Computed properties of Na3VH6 (R-3)

This crystal was modelled from Na3CrH6 (R-3; itself a constructed crystal) by replacing Cr by V.

How was it computed?
Our DFT code relaxed the cell in r2SCAN, with our DFT code's soft PAW datasets, plane waves to 500 eV, Gaussian smearing of 0.1 eV. A copy was also relaxed with the hybrid HSE06 (our DFT code) and PBEsol (our DFT code).

Computing times, on virtual CPUs of a shared AMD EPYC server
Method | k-points | One run
r2SCAN (our DFT code) | 7×7×7 | 54 s on 1 CPU
PBEsol (our DFT code) | 7×7×7 | 36 s on 1 CPU
revTPSS (VASP) | 7×7×7 | not given
HSE06 (our DFT code) | 7×7×7 | 44 s on 6 CPUs
PBEsol+DMFT (w2dynamics) | 8×8×8 | not given
One run is the wall time to compute the 10-atom cell from scratch, at fixed geometry with those k-points, plus any analysis of its bands, orbitals and charges, which differs between methods. DMFT's k-points and times are for primitive cells, which can have fewer atoms, and one run covers its bands and all the iterations of its loop.

A machine-learned potential finds that this structure, once disturbed, distorts and gains at least 19 meV per atom. HSE06 tends to make a metal's bands too wide and its moments too large, so a GGA is often nearer to measurement. The density of states is a broadened average over interpolated bands, and can be 20% or more from the value at the Fermi level itself. Bulk Na3VH6 was computed with parallel spins. At its relaxed geometry under PBEsol, the lower of two antiparallel starts ends about 15 meV per magnetic atom higher, and no other order was tried. A review of the runs doubts the band gap, density of states and formation energy from r2SCAN (our DFT code) and HSE06 (our DFT code), as the run may have ended in a false, metastable or unconverged electronic or spin state.

Where are the atoms?
The crystal is trigonal (R-3). Its primitive cell in extended XYZ format, in Å:
10
Lattice="2.7641 1.5958 4.4299 -2.7641 1.5958 4.4299 0 -3.1917 4.4299" pbc="T T T"
H -0.464 -1.381 5.622
H 0.464 1.381 7.668
H -0.964 1.092 5.622
H 0.964 -1.092 7.668
H 1.428 0.289 5.622
H -1.428 -0.289 7.668
Na 0 0 0
Na 0 0 9.867
Na 0 0 3.423
V 0 0 6.645

What does the calculation predict?
Property | r2SCAN | HSE06 | PBEsol
Formation energy (eV/atom) | −0.173 | −0.162 | −0.077
Spin moment per atom (μB) | 0.20 | 0.20 | 0.20
Volume per atom (Å³) | 11.72 | 11.77 | 11.59
Density of states at E_F (states/eV per atom) | 0.53 | 0.46 | 0.70

It has no band gap in r2SCAN, and the states at the Fermi level are mainly V d. It has none in HSE06 either. Dynamical mean-field theory (PBEsol+DMFT in w2dynamics; U = 4.9 eV and J = 0.64 eV on V d) describes the paramagnet at 600 K. Such results depend on U and J. The paramagnet is an insulator, but the Monte Carlo doesn't settle the size of its gap. It has unscreened d moments of up to 2.1 μB.

What is known of its stability?
At 0 K, r2SCAN finds it unstable, with imaginary vibration at the zone centre (down to 1526i cm⁻¹).